Relaxed structures: P63/mmc Cr2AlC(0001) on P41212 TeO2(100)

16 cells of Cr2AlC(0001) on 3 of TeO2(100), with [1-100] along [010]; the film is strained by +0.9% and −2.4% in the plane and +0.3% along its normal. The learned potential PET-MAD placed the film on the substrate, for up to three pairs of terminations. DFT then relaxed up to 6 Å on each side of the interface, with the rest of the substrate held and the rest of the film rigid, and the same atoms of each slab alone.

The interface (32 Al, 32 C, 64 Cr, 96 O and 48 Te atoms), relaxed in r2SCAN+rVV10:
272
Lattice="4.7759 0 0 0 22.8002 0 0 0 44.8" pbc="T T F"
Te 4.676 7.51 6.725
Te 4.676 15.11 6.725
Te 4.676 22.71 6.725
O 3.181 6.397 6.9
O 3.181 13.997 6.9
O 3.181 21.597 6.9
O 4.06 1.507 7.463
O 4.06 9.107 7.463
O 4.06 16.707 7.463
O 1.652 4.142 7.696
O 1.652 11.742 7.696
O 1.652 19.342 7.696
O 0.884 6.99 8.284
O 0.884 14.59 8.284
O 0.884 22.19 8.284
Te 2.242 5.553 8.682
Te 2.242 13.153 8.682
Te 2.242 20.753 8.682
Te 2.477 2.028 8.934
Te 2.477 9.628 8.934
Te 2.477 17.228 8.934
O 3.623 3.411 9.518
O 3.623 11.011 9.518
O 3.623 18.611 9.518
O 3.119 0.584 10.024
O 3.119 8.184 10.024
O 3.119 15.784 10.024
O 0.723 5.252 10.117
O 0.723 12.852 10.117
O 0.723 20.452 10.117
O 1.242 2.409 10.58
O 1.242 10.009 10.58
O 1.242 17.609 10.58
Te 0.116 3.823 11.184
Te 0.116 11.423 11.184
Te 0.116 19.023 11.184
Te 4.643 0.014 11.345
Te 4.643 7.615 11.345
Te 4.643 15.215 11.345
O 3.517 6.19 11.895
O 3.517 13.791 11.895
O 3.517 21.391 11.895
O 1.731 4.289 12.445
O 1.731 11.889 12.445
O 1.731 19.489 12.445
O 4.119 1.411 12.522
O 4.119 9.011 12.522
O 4.119 16.611 12.522
O 1.155 7.111 13.021
O 1.155 14.711 13.021
O 1.155 22.311 13.021
Te 2.279 5.7 13.568
Te 2.279 13.3 13.568
Te 2.279 20.9 13.568
Te 2.497 1.9 13.787
Te 2.497 9.5 13.787
Te 2.497 17.1 13.787
O 3.62 3.311 14.334
O 3.62 10.911 14.334
O 3.62 18.511 14.334
O 0.656 5.211 14.833
O 0.656 12.811 14.833
O 0.656 20.411 14.833
O 3.044 0.489 14.91
O 3.044 8.089 14.91
O 3.044 15.689 14.91
O 1.233 2.389 15.409
O 1.233 9.989 15.409
O 1.233 17.589 15.409
Te 0.109 3.8 15.956
Te 0.109 11.4 15.956
Te 0.109 19 15.956
Te 4.667 0 16.175
Te 4.667 7.6 16.175
Te 4.667 15.2 16.175
O 3.543 6.189 16.722
O 3.543 13.789 16.722
O 3.543 21.389 16.722
O 1.731 4.289 17.221
O 1.731 11.889 17.221
O 1.731 19.489 17.221
O 4.119 1.411 17.298
O 4.119 9.011 17.298
O 4.119 16.611 17.298
O 1.155 7.111 17.797
O 1.155 14.711 17.797
O 1.155 22.311 17.797
Te 2.279 5.7 18.344
Te 2.279 13.3 18.344
Te 2.279 20.9 18.344
Te 2.497 1.9 18.563
Te 2.497 9.5 18.563
Te 2.497 17.1 18.563
O 3.62 3.311 19.11
O 3.62 10.911 19.11
O 3.62 18.511 19.11
O 0.656 5.211 19.609
O 0.656 12.811 19.609
O 0.656 20.411 19.609
O 3.044 0.489 19.686
O 3.044 8.089 19.686
O 3.044 15.689 19.686
O 1.226 2.359 20.172
O 1.224 9.993 20.232
O 1.209 17.577 20.211
Te 0.131 3.793 20.726
Te 0.082 11.412 20.744
Te 0.079 18.986 20.742
Te 4.716 0.053 20.872
Te 4.733 7.739 20.981
Te 4.677 15.365 21.098
O 3.633 6.167 21.42
O 3.45 21.402 21.366
O 3.535 13.808 21.559
O 4.045 1.422 21.995
O 1.769 4.303 21.99
O 1.585 11.961 22.115
O 1.655 19.461 22.111
O 4.063 8.944 22.196
O 4.024 16.663 22.217
O 0.96 22.152 22.449
O 1.191 7.101 22.546
O 1.11 14.769 22.693
Te 2.445 5.763 22.913
Te 2.384 20.971 22.927
Te 2.343 13.387 23.033
O 3.725 11.218 23.737
O 3.802 19.2 23.694
O 1.479 1.822 23.87
Te 4.471 1.746 24.039
O 4.112 3.677 24.133
Te 2.922 9.634 24.177
Te 2.897 17.697 24.254
Te 0.378 5.097 25.246
O 4.172 8.971 25.514
Te 0.102 12.923 25.488
Te 0.086 21.449 25.5
O 4.124 17.101 25.604
O 1.862 18.661 25.62
O 1.866 7.261 25.676
O 1.905 10.45 25.657
O 0.088 1.717 26.322
O 2.476 14.617 26.3
O 2.508 2.991 26.389
Cr 1.726 7.295 27.298
Cr 4.127 8.818 27.324
Cr 1.757 10.28 27.403
Cr 4.103 17.328 27.435
Cr 1.768 18.826 27.4
Cr 4.23 0.311 27.506
Cr 1.621 1.766 27.533
Cr 4.018 2.976 27.521
Cr 1.691 4.358 27.455
Cr 4.159 5.843 27.486
Cr 1.694 13.219 27.498
Cr 3.993 14.424 27.485
Cr 1.788 15.783 27.535
Cr 4.148 11.743 27.564
Cr 4.131 20.284 27.581
Cr 1.676 21.588 27.56
C 3.337 7.36 28.366
C 0.947 8.794 28.353
C 3.339 10.219 28.424
C 0.944 17.36 28.4
C 0.913 5.938 28.515
C 0.944 11.639 28.541
C 3.334 18.775 28.462
C 0.922 0.2 28.623
C 3.291 4.518 28.56
C 3.322 13.08 28.633
C 0.917 14.496 28.627
C 3.334 15.954 28.569
C 0.937 20.18 28.587
C 3.304 21.624 28.578
C 3.31 1.659 28.66
C 0.939 3.076 28.677
Cr 2.512 5.955 29.549
Cr 0.137 7.406 29.525
Cr 2.531 8.764 29.467
Cr 0.142 10.164 29.545
Cr 2.541 0.245 29.62
Cr 0.117 4.511 29.605
Cr 2.518 11.622 29.602
Cr 0.142 15.957 29.583
Cr 2.508 17.38 29.561
Cr 0.137 18.735 29.578
Cr 2.532 20.174 29.65
Cr 0.13 1.65 29.717
Cr 2.521 3.095 29.727
Cr 0.154 13.072 29.674
Cr 2.524 14.521 29.712
Cr 0.134 21.601 29.69
Al 1.741 4.558 31.72
Al 4.132 5.966 31.696
Al 1.745 7.387 31.67
Al 4.127 8.786 31.672
Al 1.75 10.19 31.679
Al 4.146 11.612 31.705
Al 1.77 13.049 31.725
Al 4.164 14.511 31.73
Al 1.744 15.947 31.722
Al 4.127 17.344 31.707
Al 1.742 18.753 31.707
Al 4.148 20.158 31.725
Al 1.766 21.609 31.732
Al 4.131 0.233 31.751
Al 1.758 1.651 31.755
Al 4.153 3.117 31.75
Cr 2.527 0.242 33.798
Cr 0.139 1.667 33.798
Cr 2.527 3.092 33.798
Cr 0.139 4.517 33.798
Cr 2.527 5.942 33.798
Cr 0.139 7.367 33.798
Cr 2.527 8.792 33.798
Cr 0.139 10.217 33.798
Cr 2.527 11.642 33.798
Cr 0.139 13.067 33.798
Cr 2.527 14.492 33.798
Cr 0.139 15.917 33.798
Cr 2.527 17.342 33.798
Cr 0.139 18.767 33.798
Cr 2.527 20.192 33.798
Cr 0.139 21.617 33.798
C 0.925 0.243 34.886
C 3.313 1.668 34.886
C 0.925 3.093 34.886
C 3.313 4.518 34.886
C 0.925 5.943 34.886
C 3.313 7.368 34.886
C 0.925 8.793 34.886
C 3.313 10.218 34.886
C 0.925 11.643 34.886
C 3.313 13.068 34.886
C 0.925 14.493 34.886
C 3.313 15.918 34.886
C 0.925 17.343 34.886
C 3.313 18.768 34.886
C 0.925 20.193 34.886
C 3.313 21.618 34.886
Cr 4.103 0.242 35.952
Cr 1.715 1.667 35.952
Cr 4.103 3.092 35.952
Cr 1.715 4.517 35.952
Cr 4.103 5.942 35.952
Cr 1.715 7.367 35.952
Cr 4.103 8.792 35.952
Cr 1.715 10.217 35.952
Cr 4.103 11.642 35.952
Cr 1.715 13.067 35.952
Cr 4.103 14.492 35.952
Cr 1.715 15.917 35.952
Cr 4.103 17.342 35.952
Cr 1.715 18.767 35.952
Cr 4.103 20.192 35.952
Cr 1.715 21.617 35.952
Al 2.511 0.246 38.131
Al 0.123 1.671 38.131
Al 2.511 3.096 38.131
Al 0.123 4.521 38.131
Al 2.511 5.946 38.131
Al 0.123 7.371 38.131
Al 2.511 8.796 38.131
Al 0.123 10.222 38.131
Al 2.511 11.646 38.131
Al 0.123 13.072 38.131
Al 2.511 14.496 38.131
Al 0.123 15.922 38.131
Al 2.511 17.346 38.131
Al 0.123 18.772 38.131
Al 2.511 20.197 38.131
Al 0.123 21.622 38.131

The strained slab of P63/mmc Cr2AlC(0001) alone (32 Al, 32 C and 64 Cr atoms), relaxed in r2SCAN+rVV10:
128
Lattice="4.7759 0 0 0 22.8002 0 0 0 24" pbc="T T F"
Cr 4.04 0.468 6.722
Cr 1.653 1.893 6.722
Cr 4.04 3.319 6.722
Cr 1.652 4.744 6.722
Cr 4.04 6.168 6.722
Cr 1.653 7.593 6.722
Cr 4.04 9.018 6.722
Cr 1.653 10.443 6.722
Cr 4.04 11.868 6.722
Cr 1.653 13.293 6.722
Cr 4.04 14.718 6.722
Cr 1.653 16.143 6.722
Cr 4.04 17.568 6.722
Cr 1.653 18.994 6.722
Cr 4.04 20.419 6.722
Cr 1.653 21.843 6.722
C 0.865 0.468 7.737
C 3.253 1.893 7.736
C 0.865 3.318 7.737
C 3.253 4.743 7.737
C 0.865 6.168 7.738
C 3.253 7.593 7.737
C 0.865 9.018 7.737
C 3.253 10.443 7.737
C 0.865 11.868 7.737
C 3.253 13.293 7.737
C 0.865 14.718 7.737
C 3.253 16.143 7.737
C 0.865 17.568 7.737
C 3.253 18.993 7.737
C 0.865 20.418 7.737
C 3.253 21.844 7.737
Cr 2.46 0.469 8.834
Cr 0.072 1.893 8.834
Cr 2.46 3.318 8.834
Cr 0.072 4.743 8.834
Cr 2.46 6.168 8.835
Cr 0.072 7.593 8.835
Cr 2.46 9.018 8.834
Cr 0.072 10.443 8.834
Cr 2.46 11.868 8.834
Cr 0.072 13.293 8.834
Cr 2.46 14.718 8.835
Cr 0.072 16.143 8.834
Cr 2.46 17.568 8.834
Cr 0.072 18.993 8.834
Cr 2.46 20.418 8.835
Cr 0.072 21.844 8.835
Al 4.076 0.468 10.919
Al 1.688 1.893 10.919
Al 4.076 3.318 10.919
Al 1.688 4.743 10.919
Al 4.076 6.168 10.92
Al 1.688 7.593 10.919
Al 4.076 9.018 10.92
Al 1.688 10.443 10.919
Al 4.076 11.868 10.919
Al 1.688 13.293 10.919
Al 4.076 14.718 10.919
Al 1.688 16.143 10.919
Al 4.076 17.569 10.919
Al 1.688 18.994 10.92
Al 4.076 20.419 10.919
Al 1.688 21.844 10.919
Cr 2.464 0.468 13.001
Cr 0.076 1.893 13.001
Cr 2.464 3.318 13.001
Cr 0.076 4.743 13.001
Cr 2.464 6.168 13.001
Cr 0.076 7.593 13.001
Cr 2.464 9.018 13.001
Cr 0.076 10.443 13.001
Cr 2.464 11.868 13.001
Cr 0.076 13.293 13.001
Cr 2.464 14.718 13.001
Cr 0.076 16.143 13.001
Cr 2.464 17.568 13.001
Cr 0.076 18.993 13.001
Cr 2.464 20.418 13.001
Cr 0.076 21.843 13.001
C 0.862 0.469 14.09
C 3.25 1.894 14.09
C 0.862 3.319 14.09
C 3.25 4.744 14.09
C 0.862 6.169 14.09
C 3.25 7.594 14.09
C 0.862 9.02 14.09
C 3.25 10.444 14.09
C 0.862 11.87 14.09
C 3.25 13.295 14.09
C 0.862 14.72 14.09
C 3.25 16.145 14.09
C 0.862 17.57 14.09
C 3.25 18.995 14.09
C 0.862 20.419 14.09
C 3.25 21.845 14.09
Cr 4.039 0.469 15.155
Cr 1.651 1.894 15.155
Cr 4.039 3.319 15.155
Cr 1.651 4.744 15.155
Cr 4.039 6.169 15.155
Cr 1.651 7.594 15.155
Cr 4.039 9.019 15.155
Cr 1.651 10.444 15.155
Cr 4.039 11.869 15.155
Cr 1.651 13.294 15.155
Cr 4.039 14.719 15.155
Cr 1.651 16.144 15.155
Cr 4.039 17.569 15.155
Cr 1.651 18.994 15.155
Cr 4.039 20.419 15.155
Cr 1.651 21.844 15.155
Al 2.448 0.473 17.335
Al 0.06 1.898 17.335
Al 2.448 3.323 17.335
Al 0.06 4.748 17.335
Al 2.448 6.173 17.335
Al 0.06 7.598 17.335
Al 2.448 9.023 17.335
Al 0.06 10.448 17.335
Al 2.448 11.873 17.335
Al 0.06 13.298 17.335
Al 2.448 14.723 17.335
Al 0.06 16.148 17.335
Al 2.448 17.573 17.335
Al 0.06 18.998 17.335
Al 2.448 20.423 17.335
Al 0.06 21.848 17.335
